Relaxed surfaces of SrBa3Si4Ag8S16 (P222)

Miller indices refer to the conventional cell with roughly a = 6.8 Å, b = 6.7 Å, c = 15.7 Å. A slab's termination, or an adsorbate's site, needn't be the most stable one. Unless it was free, the lattice is the bulk crystal's, which may come from another functional.

A (100) slab (16 Ag, 6 Ba, 32 S, 8 Si and 2 Sr atoms), relaxed in r2SCAN+rVV10 with the first 24 atoms held:
64
Lattice="6.7052 0 0 0 15.6701 0 0 0 28.5586" pbc="T T F"
Si 3.353 0 12.562
Ag 0 1.582 12.562
Ba 3.353 3.88 12.562
Ag 0 6.153 12.562
Si 3.353 7.835 12.562
Ag 0 9.517 12.562
Ba 3.353 11.79 12.562
Ag 0 14.088 12.562
S 2.105 1.155 13.847
S 4.584 6.639 13.822
S 2.121 9.031 13.822
S 4.6 14.515 13.847
S 5.486 2.641 14.723
S 1.227 5.067 14.712
S 5.478 10.603 14.712
S 1.219 13.029 14.723
Sr 0 0 15.968
Ag 3.353 2.235 15.968
Si 0 3.861 15.968
Ag 3.353 5.529 15.968
Ba 0 7.835 15.968
Ag 3.353 10.141 15.968
Si 0 11.809 15.968
Ag 3.353 13.435 15.968
S 5.586 2.438 7.837
S 1.159 5.166 7.804
S 5.546 10.504 7.804
S 1.119 13.232 7.837
Si 0.006 3.828 8.98
Si 6.699 11.842 8.98
Ag 3.488 2.435 9.106
Ag 3.217 13.235 9.106
Ag 3.204 5.256 9.157
Ba 0 7.835 9.173
Ag 3.502 10.414 9.157
Sr 0 0 9.33
S 1.317 2.655 10.265
S 5.406 5.031 10.254
S 1.299 10.639 10.254
S 5.389 13.016 10.265
S 4.603 1.171 11.303
S 2.105 6.643 11.31
S 4.6 9.027 11.31
S 2.102 14.499 11.303
S 1.237 2.649 17.2
S 5.466 5.07 17.208
S 1.239 10.6 17.208
S 5.468 13.021 17.2
S 4.677 1.144 18.227
S 2.056 6.652 18.25
S 4.65 9.018 18.25
S 2.028 14.526 18.227
Ba 3.36 3.9 19.334
Ba 3.345 11.77 19.334
Ag 0.15 1.403 19.374
Ag 6.565 6.422 19.364
Ag 0.141 9.248 19.364
Ag 6.555 14.267 19.374
Si 3.353 0 19.529
Si 3.353 7.835 19.545
S 2.198 1.313 20.726
S 4.527 6.526 20.725
S 2.178 9.144 20.725
S 4.507 14.357 20.726

A (001) slab (16 Ag, 6 Ba, 32 S, 8 Si and 2 Sr atoms), relaxed in r2SCAN+rVV10:
64
Lattice="6.7052 0 0 0 13.6239 0 0 0 31.4701" pbc="T T F"
Si 3.984 2.277 8.199
Ba 6.365 13.338 8.352
S 2.67 9.781 8.628
S 1.914 1.984 8.803
S 4.543 4.183 8.857
S 4.071 11.312 9.013
Ag 0.256 3.847 9.301
Ag 3.13 7.511 9.871
Ag 0.55 9.806 9.901
Ag 3.088 13.515 10.024
S 1.432 5.793 10.472
S 5.514 8.208 10.528
S 5.25 1.085 10.825
S 1.023 12.236 10.865
Ba 3.267 3.472 11.733
Si 0.054 6.915 11.664
Ba 3.476 10.324 11.95
Si 6.565 13.569 12.055
S 5.523 5.627 12.841
S 1.255 8.126 12.981
S 1.151 1.285 13.073
S 5.439 12.4 13.404
Ag 3.408 6.865 13.487
Ag 3.259 0.078 13.712
Ag 6.682 3.507 14.02
Ag 0.043 10.173 14.171
S 4.596 2.199 14.498
S 2.107 4.751 14.484
S 4.594 8.962 14.657
S 2.09 11.539 14.675
Si 3.343 3.461 15.649
Sr 0.002 6.865 15.599
Si 3.363 10.273 15.821
Sr 6.703 0.053 15.871
S 2.111 2.15 16.813
S 4.615 4.727 16.795
S 2.11 9.011 16.972
S 4.598 11.563 16.986
Ag 6.662 3.361 17.299
Ag 0.023 10.319 17.45
Ag 3.446 6.89 17.758
Ag 3.297 0.053 17.983
S 1.266 5.588 18.066
S 5.554 8.097 18.397
S 5.451 1.314 18.489
S 1.182 12.439 18.629
Si 0.14 6.757 19.415
Ba 3.23 3.512 19.521
Ba 3.438 10.284 19.737
Si 6.651 0.103 19.806
S 5.682 5.424 20.605
S 1.455 7.897 20.645
S 1.191 1.396 20.942
S 5.274 12.605 20.998
Ag 3.617 6.703 21.446
Ag 3.575 0.699 21.599
Ag 6.155 2.994 21.569
Ag 6.449 10.659 22.169
S 2.634 4.5 22.457
S 2.162 10.995 22.613
S 4.791 8.796 22.667
S 4.035 2.969 22.842
Ba 0.341 6.526 23.118
Si 2.722 9.089 23.271

A (010) slab (16 Ag, 6 Ba, 32 S, 8 Si and 2 Sr atoms), relaxed in r2SCAN+rVV10 with the first 24 atoms held:
64
Lattice="6.8119 0 0 0 15.6701 0 0 0 28.3329" pbc="T T F"
Si 3.406 0 12.48
Ag 0 2.235 12.48
Ba 3.406 3.88 12.48
Ag 0 5.529 12.48
Si 3.406 7.835 12.48
Ag 0 10.141 12.48
Ba 3.406 11.79 12.48
Ag 0 13.435 12.48
S 4.69 1.155 13.728
S 2.146 6.639 13.711
S 4.666 9.031 13.711
S 2.122 14.515 13.728
S 1.246 2.641 14.613
S 5.556 5.067 14.605
S 1.256 10.603 14.605
S 5.566 13.029 14.613
Sr 0 0 15.832
Ag 3.406 1.582 15.832
Si 0 3.861 15.832
Ag 3.406 6.153 15.832
Ba 0 7.835 15.832
Ag 3.406 9.517 15.832
Si 0 11.809 15.832
Ag 3.406 14.088 15.832
S 1.131 2.445 7.834
S 5.625 5.162 7.802
S 1.187 10.508 7.802
S 5.681 13.225 7.834
Si 6.799 3.83 8.948
Si 0.013 11.84 8.948
Ag 3.223 2.441 9.177
Ag 3.591 5.283 9.222
Ba 0 7.835 9.21
Ag 3.22 10.387 9.222
Ag 3.589 13.229 9.177
Sr 0 0 9.376
S 1.299 5.02 10.241
S 5.513 10.65 10.241
S 5.488 2.67 10.254
S 1.324 13 10.254
S 2.119 1.168 11.258
S 4.683 6.643 11.264
S 2.129 9.027 11.264
S 4.693 14.502 11.258
S 5.539 2.653 17.027
S 1.271 5.067 17.038
S 5.541 10.603 17.038
S 1.273 13.017 17.027
S 2.072 1.129 18.037
S 4.711 6.667 18.049
S 2.101 9.003 18.049
S 4.74 14.541 18.037
Ag 6.612 1.407 19.094
Ba 3.402 3.899 19.08
Ag 0.184 6.409 19.087
Ag 6.628 9.261 19.087
Ba 3.41 11.771 19.08
Ag 0.2 14.263 19.094
Si 3.406 0 19.357
Si 3.406 7.835 19.361
S 4.578 1.313 20.522
S 2.212 6.53 20.512
S 4.6 9.14 20.512
S 2.234 14.357 20.522

A (101) slab (16 Ag, 6 Ba, 32 S, 8 Si and 2 Sr atoms), relaxed in r2SCAN+rVV10 with the first 28 atoms held:
64
Lattice="6.7052 0 0 0 17.0866 0 0 0 29.9816" pbc="T T F"
S 4.6 1.905 12.557
Ba 3.353 4.916 12.649
Si 0 13.546 12.612
S 4.584 7.948 12.705
Ag 3.353 12.016 13.277
S 5.486 15.161 13.268
S 2.105 16.873 13.478
Ag 0 2.809 13.565
S 1.227 6.862 14.147
Si 3.353 1.358 14.196
Ba 0 9.901 14.196
S 1.227 12.94 14.245
Ag 0 16.993 14.827
S 2.105 2.929 14.913
S 5.486 4.641 15.124
Ag 3.353 7.787 15.115
S 4.584 11.854 15.687
Ba 3.353 14.886 15.743
S 4.6 0.81 15.834
Si 0 6.257 15.78
Ag 3.353 4.765 16.429
S 5.478 7.864 16.451
S 2.121 9.66 16.641
Ag 0 12.802 16.649
S 1.219 16.884 17.23
Sr 0 2.716 17.319
Si 3.353 11.259 17.319
S 1.219 5.634 17.409
S 1.063 4.038 7.737
Ba 6.646 6.892 8.346
S 5.559 1.492 8.87
Ag 3.1 4.62 8.988
Si 6.655 3.23 9.365
S 4.627 8.993 9.364
Ag 3.485 2.032 10.1
S 5.313 4.803 10.075
S 2.138 6.85 10.429
Ag 6.53 9.952 10.626
S 1.302 2.773 10.996
Si 3.367 8.549 11.018
S 1.177 14.267 10.978
Sr 0.025 17.059 11.264
S 2.073 10.098 11.634
Ag 0.063 7.146 11.811
S 5.452 11.966 11.946
Ag 3.317 14.676 12.12
Ag 6.659 10.13 17.786
S 2.09 12.828 17.989
Ag 3.368 0.639 18.144
S 5.418 14.684 18.295
Ba 3.36 7.696 18.81
Si 0.007 16.237 18.894
S 4.668 4.742 18.971
S 4.557 10.606 18.955
Ag 3.169 14.839 19.294
S 5.498 0.861 19.447
S 1.982 2.713 19.831
Ag 0.145 5.476 19.873
Si 3.314 4.264 20.599
S 1.248 15.761 20.557
Ag 6.478 2.894 20.961
S 2.174 5.941 21.187
Ba 3.358 0.648 21.591
S 4.438 3.478 22.228
